Relaxed point defects in BaHfN2 (P4/nmm)

Each is one defect in a periodic cell, named by the atoms that it adds and removes. Nearby atoms may have rearranged, and its site needn't be the most stable one. Unless it was free, the lattice is the bulk crystal's, which may come from another functional.

One interstitial H atom (Ba16HHf16N32, charge +1), relaxed in r2SCAN:
65
Lattice="-8.2655 -8.2655 0 8.2655 -8.2655 0 0 -8.2655 8.3923" pbc="T T T"
H 0.119 -15.517 1.137
Ba 3.126 -13.397 1.259
Ba -1.124 -13.268 1.26
Ba 7.127 -9.473 1.26
Ba -5.132 -9.337 1.258
Ba -1.033 -9.278 1.275
Ba 3.092 -9.295 1.27
Ba -1.025 -5.194 1.274
Ba 3.087 -5.172 1.27
N 1.076 -15.491 1.497
N -3.109 -11.35 1.514
N 1.039 -11.367 1.526
N 5.155 -11.387 1.514
N -3.118 -7.232 1.523
N 1.032 -7.236 1.506
N 5.242 -7.233 1.511
N 1.037 -3.095 1.524
Hf -3.07 -15.499 3.481
Hf -7.226 -11.367 3.496
Hf -3.103 -11.353 3.494
Hf 1.04 -11.365 3.497
Hf 5.161 -11.382 3.494
Hf -3.101 -7.234 3.495
Hf 1.041 -7.234 3.478
Hf 1.023 -15.498 3.56
N 1.029 -17.553 4.214
N -1.009 -15.499 4.219
N 3.07 -15.499 4.172
N -7.226 -13.436 4.198
N -3.088 -13.427 4.18
N 1.03 -13.444 4.217
N 5.161 -13.44 4.211
N -5.164 -11.359 4.205
N -1.034 -11.362 4.188
N 3.102 -11.373 4.207
N 7.231 -11.371 4.186
N -3.104 -9.294 4.212
N 1.04 -9.297 4.2
N 5.177 -9.306 4.179
N -1.03 -7.234 4.186
N 3.114 -7.234 4.168
Hf -1.04 -17.58 4.914
Hf 3.097 -17.565 4.915
Hf -5.157 -13.434 4.888
Hf -1.039 -13.418 4.915
Hf 3.097 -13.434 4.916
Hf 7.231 -13.435 4.904
Hf -1.034 -9.298 4.905
Hf 3.109 -9.299 4.889
N -1.017 -21.702 6.879
N -5.155 -17.552 6.863
N -1.036 -17.582 6.884
N 3.097 -17.559 6.885
N -5.152 -13.445 6.862
N -1.042 -13.418 6.885
N 3.102 -13.441 6.885
N -1.014 -9.297 6.88
Ba -7.201 -15.496 7.006
Ba -3.119 -19.617 7.082
Ba 1.033 -19.64 7.112
Ba -3.1 -15.504 7.115
Ba 1.036 -15.494 7.134
Ba 5.194 -15.504 7.13
Ba -3.12 -11.375 7.079
Ba 1.034 -11.367 7.111

One interstitial H atom (Ba16HHf16N32, charge -1), relaxed in r2SCAN:
65
Lattice="-8.2655 -8.2655 0 8.2655 -8.2655 0 0 -8.2655 8.3923" pbc="T T T"
Ba 3.102 -13.5 1.261
Ba -1.03 -13.44 1.273
Ba -1.036 -9.298 1.266
Ba 3.102 -9.315 1.269
Ba 7.23 -9.294 1.273
Ba -5.156 -9.235 1.262
Ba -1.03 -5.171 1.266
Ba 3.097 -5.153 1.27
N 1.018 -11.384 1.502
N 5.171 -11.386 1.503
N -3.095 -11.349 1.503
N 1.059 -7.235 1.521
N 5.125 -7.234 1.522
N 1.018 -3.079 1.503
N 0.859 -15.501 1.561
N -2.93 -7.232 1.564
Hf -3.119 -15.499 3.495
Hf 0.992 -15.499 3.51
Hf 1.029 -11.387 3.472
Hf 5.173 -11.385 3.474
Hf -7.236 -11.346 3.473
Hf -3.092 -11.349 3.474
Hf -3.049 -7.233 3.51
Hf 1.049 -7.233 3.496
N 3.098 -11.396 4.143
N -5.167 -11.338 4.143
N 1.018 -17.558 4.226
N -5.172 -15.5 4.234
N -1.065 -15.5 4.23
N 3.102 -15.5 4.152
N -3.108 -13.419 4.175
N 1.018 -13.44 4.224
N 5.181 -13.436 4.222
N -1.034 -11.37 4.193
N 7.231 -11.364 4.192
N -3.084 -9.297 4.221
N 1.035 -9.317 4.165
N 5.157 -9.315 4.175
N 1.035 -5.15 4.166
N -1.007 -7.234 4.256
Hf -1.055 -17.57 4.914
Hf 3.098 -17.548 4.895
Hf 3.096 -13.451 4.894
Hf -5.172 -13.387 4.878
Hf -1.055 -13.429 4.914
Hf 7.248 -13.427 4.917
Hf -1.018 -9.306 4.916
Hf 3.093 -9.347 4.879
N -5.171 -17.738 6.827
N -5.167 -13.26 6.826
N -1.013 -21.687 6.888
N -1.048 -17.574 6.884
N 3.102 -17.532 6.869
N 3.105 -13.465 6.868
N -1.052 -13.424 6.884
N -1.009 -9.31 6.887
Ba -3.108 -19.629 7.119
Ba 1.035 -19.634 7.121
Ba -7.171 -15.495 7.136
Ba -3.168 -15.502 7.119
Ba 1.015 -15.495 7.12
Ba 5.179 -15.502 7.119
Ba -3.107 -11.363 7.118
Ba 1.035 -11.37 7.12
H -5.162 -15.501 8.388

One interstitial H atom (Ba16HHf16N32, atomic moments summing to 0.7 μB), relaxed in r2SCAN:
65
Lattice="-8.2655 -8.2655 0 8.2655 -8.2655 0 0 -8.2655 8.3923" pbc="T T T"
H -5.145 -7.233 0.013
Ba -1.04 -13.424 1.268
Ba 3.102 -13.444 1.285
Ba -5.17 -9.288 1.285
Ba -1.019 -9.31 1.271
Ba 3.098 -9.304 1.264
Ba 7.232 -9.309 1.268
Ba -1.025 -5.158 1.272
Ba 3.104 -5.164 1.263
N 0.91 -15.497 1.535
N -3.092 -11.355 1.509
N 1.021 -11.377 1.509
N 5.174 -11.373 1.51
N -2.98 -7.235 1.536
N 1.058 -7.231 1.523
N 5.136 -7.237 1.524
N 1.022 -3.094 1.509
Hf -3.108 -15.499 3.497
Hf 1.001 -15.5 3.504
Hf -7.237 -11.356 3.482
Hf -3.094 -11.357 3.48
Hf 1.028 -11.377 3.482
Hf 5.172 -11.376 3.48
Hf -3.069 -7.234 3.51
Hf 1.047 -7.234 3.494
N 3.096 -15.499 4.126
N 1.021 -17.561 4.213
N -5.167 -15.5 4.247
N -1.055 -15.5 4.224
N -3.106 -13.424 4.184
N 1.021 -13.438 4.212
N 5.173 -13.438 4.21
N -1.035 -11.367 4.19
N 3.096 -11.386 4.173
N 7.23 -11.366 4.19
N -5.169 -11.348 4.173
N -3.093 -9.296 4.21
N 1.035 -9.31 4.179
N 5.159 -9.309 4.185
N -1.019 -7.234 4.218
N 1.035 -5.157 4.179
Hf -1.048 -17.571 4.91
Hf 3.094 -17.553 4.894
Hf -5.171 -13.403 4.883
Hf -1.048 -13.428 4.91
Hf 3.094 -13.446 4.894
Hf 7.238 -13.426 4.907
Hf -1.028 -9.307 4.907
Hf 3.094 -9.33 4.883
N -1.021 -21.687 6.878
N -5.169 -17.681 6.853
N -1.046 -17.58 6.883
N 3.103 -17.534 6.865
N 3.098 -13.465 6.865
N -1.042 -13.419 6.883
N -5.171 -13.318 6.852
N -1.025 -9.311 6.877
Ba -3.099 -19.643 7.118
Ba 1.026 -19.623 7.114
Ba -7.211 -15.502 7.111
Ba -3.115 -15.496 7.1
Ba 1.024 -15.502 7.123
Ba 5.17 -15.496 7.127
Ba -3.099 -11.362 7.118
Ba 1.025 -11.37 7.113
